Relaxed surfaces of SnSc3Ru4 (Im-3m)

Miller indices refer to the conventional cell with roughly a = 6.4 Å. A slab's termination, or an adsorbate's site, needn't be the most stable one. Unless it was free, the lattice is the bulk crystal's, which may come from another functional.

A (110) slab (12 Ru, 9 Sc and 3 Sn atoms), relaxed in r2SCAN with the first 8 atoms held:
24
Lattice="5.5198 0 0 -1.8399 5.2041 0 0 0 26.1673" pbc="T T F"
Sc 0 0 11.957
Ru 2.76 0 11.957
Ru -0.92 2.602 11.957
Sn 1.84 2.602 11.957
Ru 0.92 1.301 14.21
Sc 3.68 1.301 14.21
Sc 0 3.903 14.21
Ru 2.76 3.903 14.21
Sn 0 0 7.405
Ru 2.76 0 7.518
Ru -0.92 2.602 7.518
Sc 1.84 2.602 7.48
Ru 0.927 1.311 9.694
Sc 3.69 1.294 9.698
Sc -0.01 3.91 9.698
Ru 2.753 3.893 9.694
Sn 0 0 16.437
Sc 1.84 2.602 16.388
Ru 2.76 0 16.545
Ru -0.92 2.602 16.545
Ru 1.106 1.564 18.632
Ru 2.574 3.64 18.632
Sc 3.913 1.136 18.765
Sc -0.233 4.068 18.765

A (211) slab (16 Ru, 12 Sc and 4 Sn atoms), relaxed in r2SCAN:
32
Lattice="5.5198 0 0 0 9.0138 0 0 0 25.3083" pbc="T T F"
Sc 5.511 2.131 7.619
Ru 2.715 2.373 7.753
Sn 3.651 8.981 8.713
Ru 0.882 0.058 8.82
Ru 1.038 4.341 8.784
Sc 3.814 4.542 8.781
Ru 4.661 6.803 9.948
Sc 1.81 6.768 9.985
Ru 4.62 2.268 10.106
Sc 1.879 2.247 10.167
Ru 2.783 4.518 11.319
Ru 2.771 0.005 11.361
Sc 5.514 0.013 11.363
Sn 0.007 4.519 11.372
Ru 0.935 6.767 12.587
Sc 3.67 6.765 12.569
Ru 0.904 2.26 12.721
Sc 3.69 2.258 12.739
Sn 1.833 0.012 13.936
Sc 1.845 4.52 13.945
Ru 4.589 4.512 13.947
Ru 4.577 0.011 13.989
Sc 5.481 6.753 15.141
Ru 2.74 6.775 15.202
Sc 0.03 2.261 15.323
Ru 2.699 2.296 15.36
Sc 3.546 0.035 16.527
Ru 0.958 4.565 16.488
Ru 0.802 8.848 16.524
Sn 3.709 4.474 16.595
Ru 4.644 6.88 17.555
Sc 1.849 6.638 17.69

A (100) slab (16 Ru, 12 Sc and 4 Sn atoms), relaxed in r2SCAN with the first 16 atoms held:
32
Lattice="6.3737 0 0 0 6.3737 0 0 0 26.0541" pbc="T T F"
Ru 1.593 1.593 10.637
Ru 4.78 1.593 10.637
Ru 1.593 4.78 10.637
Ru 4.78 4.78 10.637
Sn 0 0 12.23
Sc 3.187 0 12.23
Sc 0 3.187 12.23
Sc 3.187 3.187 12.23
Ru 1.593 1.593 13.824
Ru 4.78 1.593 13.824
Ru 1.593 4.78 13.824
Ru 4.78 4.78 13.824
Sc 0 0 15.417
Sc 3.187 0 15.417
Sc 0 3.187 15.417
Sn 3.187 3.187 15.417
Ru 1.257 1.257 7.518
Ru 5.117 1.257 7.518
Ru 1.257 5.117 7.518
Ru 5.117 5.117 7.518
Sn 3.187 3.187 8.803
Sc 3.187 0 9.042
Sc 0 3.187 9.042
Sc 0 0 9.364
Ru 1.592 1.592 17.105
Ru 4.782 1.592 17.105
Ru 1.592 4.782 17.105
Ru 4.782 4.782 17.105
Sc 3.187 3.187 18.37
Sc 3.187 0 18.563
Sc 0 3.187 18.563
Sn 0 0 18.702

A (310) slab (24 Ru, 18 Sc and 6 Sn atoms), relaxed in r2SCAN with the first 16 atoms held:
48
Lattice="6.3737 0 0 -3.1869 10.0778 0 0 0 25.9856" pbc="T T F"
Sc 0 2.016 11.481
Sn 3.187 2.016 11.481
Ru -1.593 7.054 11.481
Ru 1.593 7.054 11.481
Ru 1.593 0 12.489
Ru 4.78 0 12.489
Sc 0 5.039 12.489
Sc 3.187 5.039 12.489
Ru 1.593 3.023 13.497
Ru 4.78 3.023 13.497
Sc 0 8.062 13.497
Sn 3.187 8.062 13.497
Sc 0 1.008 14.504
Sc 3.187 1.008 14.504
Ru -1.593 6.047 14.504
Ru 1.593 6.047 14.504
Sc 0 9.713 7.527
Sn 3.187 10.006 7.475
Ru 1.935 5.325 7.636
Ru 4.439 5.325 7.636
Sc 0 3.138 8.389
Ru -1.758 7.909 8.427
Ru 1.758 7.909 8.427
Sc 3.187 2.992 8.475
Ru 1.615 0.984 9.345
Ru 4.759 0.984 9.345
Sn 0 6.062 9.499
Sc 3.187 6.017 9.68
Ru 1.582 3.986 10.4
Ru 4.792 3.986 10.4
Sc 0 9.047 10.472
Sc 3.187 9.093 10.486
Sn 0 4.04 15.505
Sc 3.187 4.01 15.487
Ru -1.583 9.117 15.564
Ru 1.583 9.117 15.564
Sc 3.187 7.13 16.239
Sc 0 7.038 16.528
Ru 1.59 2.034 16.686
Ru 4.783 2.034 16.686
Ru 1.843 5.191 17.558
Ru 4.531 5.191 17.558
Sc 3.187 10.038 17.593
Sn 0 9.921 17.681
Sc 0 3.481 18.352
Ru -1.926 7.649 18.364
Ru 1.926 7.649 18.364
Sc 3.187 2.939 18.464

A (321) slab (28 Ru, 21 Sc and 7 Sn atoms), relaxed in r2SCAN with the first 20 atoms held:
56
Lattice="5.5198 0 0 -1.8399 13.7689 0 0 0 26.8242" pbc="T T F"
Sc 1.84 0.983 11.709
Ru 4.6 0.983 11.709
Ru 0.92 7.868 11.709
Sn 3.68 7.868 11.709
Sc 1.84 5.409 12.56
Ru 4.6 5.409 12.56
Ru 0.92 12.294 12.56
Sc 3.68 12.294 12.56
Sn 0 2.95 13.412
Ru 2.76 2.95 13.412
Ru -0.92 9.835 13.412
Sc 1.84 9.835 13.412
Ru 0.92 0.492 14.264
Sc 3.68 0.492 14.264
Sc 0 7.376 14.264
Ru 2.76 7.376 14.264
Ru 0.92 4.917 15.116
Sc 3.68 4.917 15.116
Sn 0 11.802 15.116
Ru 2.76 11.802 15.116
Sc 0.476 13.233 7.68
Ru 3.896 6.347 7.904
Sn 1.738 3.878 8.231
Sc 3.576 10.861 8.314
Ru 4.496 4.009 8.387
Ru 0.794 10.798 8.441
Sc -0.035 1.445 9.106
Ru 2.761 1.495 9.133
Ru -0.999 8.329 9.063
Sc 1.796 8.327 9.09
Ru -0.852 12.801 9.923
Sc 0.05 5.866 10.029
Ru 2.811 5.892 9.977
Sn 1.929 12.787 10.077
Ru 0.909 3.444 10.835
Ru 2.778 10.303 10.791
Sc 3.683 3.421 10.886
Sc 0.005 10.331 10.881
Sc 1.84 2.467 15.948
Sc 3.715 9.379 15.903
Ru 4.612 2.485 15.996
Ru 0.935 9.34 16.025
Sn 1.736 6.875 16.727
Sc 5.49 0.02 16.754
Ru 2.737 0.008 16.865
Ru 4.549 6.893 16.895
Sc 1.806 11.351 17.637
Ru -0.955 11.198 17.748
Sc 0.029 4.456 17.787
Ru 2.843 4.456 17.754
Ru 1.054 1.987 18.442
Ru 2.981 8.91 18.395
Sn 3.812 1.981 18.571
Sc 0.127 8.762 18.562
Ru 3.228 6.57 18.902
Sc -0.189 13.476 19.187

A (411) slab (28 Ru, 21 Sc and 7 Sn atoms), relaxed in r2SCAN with the first 24 atoms held:
56
Lattice="9.0138 0 0 -4.5069 9.5606 0 0 0 24.665" pbc="T T F"
Sc 2.253 0 10.455
Sc 6.76 0 10.455
Ru 0 4.78 10.455
Ru 4.507 4.78 10.455
Sc 0 2.125 11.206
Sn 4.507 2.125 11.206
Ru -2.253 6.905 11.206
Ru 2.253 6.905 11.206
Sc 2.253 4.249 11.957
Sc 6.76 4.249 11.957
Ru 0 9.029 11.957
Ru 4.507 9.029 11.957
Ru 2.253 1.593 12.708
Ru 6.76 1.593 12.708
Sn 0 6.374 12.708
Sc 4.507 6.374 12.708
Ru 0 3.718 13.459
Ru 4.507 3.718 13.459
Sc -2.253 8.498 13.459
Sc 2.253 8.498 13.459
Sn 0 1.062 14.21
Sc 4.507 1.062 14.21
Ru -2.253 5.843 14.21
Ru 2.253 5.843 14.21
Ru 0 8.369 7.186
Ru 4.507 8.13 7.265
Sc 2.111 0.986 7.406
Sc 6.903 0.986 7.406
Ru -2.237 8.104 8.134
Ru 2.237 8.104 8.134
Sn 0 3.191 8.192
Sc 4.507 3.11 8.401
Ru 4.507 0.529 8.849
Ru 0 0.491 8.886
Sc -2.211 5.359 8.956
Sc 2.211 5.359 8.956
Ru 2.262 2.653 9.609
Ru 6.751 2.653 9.609
Sc 0 7.412 9.815
Sn 4.507 7.359 9.802
Sc 2.263 3.114 14.857
Sc 6.751 3.114 14.857
Ru 0 7.969 15.028
Ru 4.507 7.991 15.086
Sc 0 5.373 15.61
Sn 4.507 5.357 15.717
Ru 2.236 0.5 15.803
Ru 6.778 0.5 15.803
Ru 0 2.985 16.431
Sc -2.252 7.42 16.443
Sc 2.252 7.42 16.443
Ru 4.507 2.811 16.465
Ru 2.162 4.29 16.957
Ru 6.851 4.29 16.957
Sn 4.507 0.189 17.137
Sc 0 0.374 17.08
